Relaxed crystal structures

La (P63/mmc), relaxed in r2SCAN+rVV10:
{"group": "P6_3/mmc", "cell": {"a": 3.775, "c": 18.265}, "sites": [["La", "2b", 0, 0, 0.25], ["La", "4f", "1/3", "2/3", 0.0826]]}

La (Pm-3n), relaxed in r2SCAN+rVV10:
{"group": "Pm-3n", "cell": {"a": 6.555}, "sites": [["La", "2a", 0, 0, 0], ["La", "6c", 0.25, 0, 0.5]]}

La (P4132), relaxed in r2SCAN+rVV10:
{"group": "P4_132", "cell": {"a": 8.987}, "sites": [["La", "8c", 0.0755, 0.0755, 0.0755], ["La", "12d", 0.125, 0.2113, 0.4613]]}
